Relaxed point defects in LaAuO3 (Pbcm)

Each is one defect in a periodic cell, named by the atoms that it adds and removes. Nearby atoms may have rearranged, and its site needn't be the most stable one. Unless it was free, the lattice is the bulk crystal's, which may come from another functional.

One interstitial H atom (Au16HLa16O48, net moment 1 μB), relaxed in r2SCAN with the lattice free:
81
Lattice="8.0841 0.0332 5.6998 8.1212 0.053 -5.7527 0.0145 13.0514 17.156" pbc="T T T"
O 7.165 1.075 -2.855
Au 6.412 2.256 -1.46
O 7.14 1.063 -0.062
O 11.183 1.113 -0.065
O 3.09 1.045 -0.046
O 9.46 3.318 -0.039
La 0.977 1.057 1.426
La 5.022 1.083 1.41
La 9.068 1.104 1.397
La 13.13 1.133 1.384
Au 6.394 4.319 1.41
O 5.4 3.308 2.847
O 9.439 3.287 2.827
O 13.537 3.339 2.803
O 7.148 5.483 2.814
O 3.085 1.06 2.89
O 7.121 1.077 2.873
O 11.193 1.078 2.87
La 4.988 5.501 4.227
Au 2.322 2.237 4.284
Au 6.374 2.262 4.274
Au 10.425 2.261 4.258
La 9.022 5.483 4.312
O 7.12 1.067 5.666
O 5.394 3.307 5.697
O 9.445 3.302 5.69
O 13.506 3.318 5.672
O 11.185 5.533 5.744
O 7.004 5.632 5.738
O 9.103 7.601 5.695
O 3.084 5.481 5.787
Au 10.413 4.342 7.126
Au 6.347 4.368 7.128
La 11.24 7.647 7.128
Au 2.305 4.276 7.162
La 7.177 7.699 7.158
O 9.429 3.301 8.547
O 7.107 5.542 8.529
O 11.135 5.525 8.534
O 13.188 7.546 8.499
O 3.017 5.433 8.61
O 5.016 7.571 8.604
O 9.085 7.618 8.605
O 6.804 9.827 8.562
La 5.007 5.463 10.018
La 9.038 5.492 9.992
Au 5.791 8.784 9.969
Au 9.862 8.777 10.006
H 12.401 8.671 11.34
O 6.825 9.831 11.344
O 5.039 7.6 11.366
O 9.089 7.593 11.401
O 12.924 7.844 11.427
O 2.732 9.778 11.449
O 10.887 9.777 11.433
O 9.193 12.041 11.421
O 7.108 5.482 11.463
La 7.107 7.612 12.84
Au 5.907 10.891 12.782
Au 9.901 10.855 12.844
Au 13.974 10.919 12.813
La 11.044 7.526 13.017
O 7.009 9.88 14.104
O 5.129 12.024 14.219
O 9.164 12.078 14.211
O 13.172 12.09 14.203
O 2.714 9.773 14.328
O 10.797 9.799 14.313
O 9.019 7.564 14.385
Au 5.955 8.813 15.599
La 3.168 11.985 15.705
La 7.217 11.987 15.685
La 11.253 12.043 15.687
La 15.3 12.07 15.665
Au 9.8 8.78 15.752
O 13.161 12.107 17.12
O 6.899 9.848 17.178
O 5.105 12.03 17.151
O 9.162 12.06 17.162
Au 9.857 10.861 18.574
O 9.117 12.064 19.96
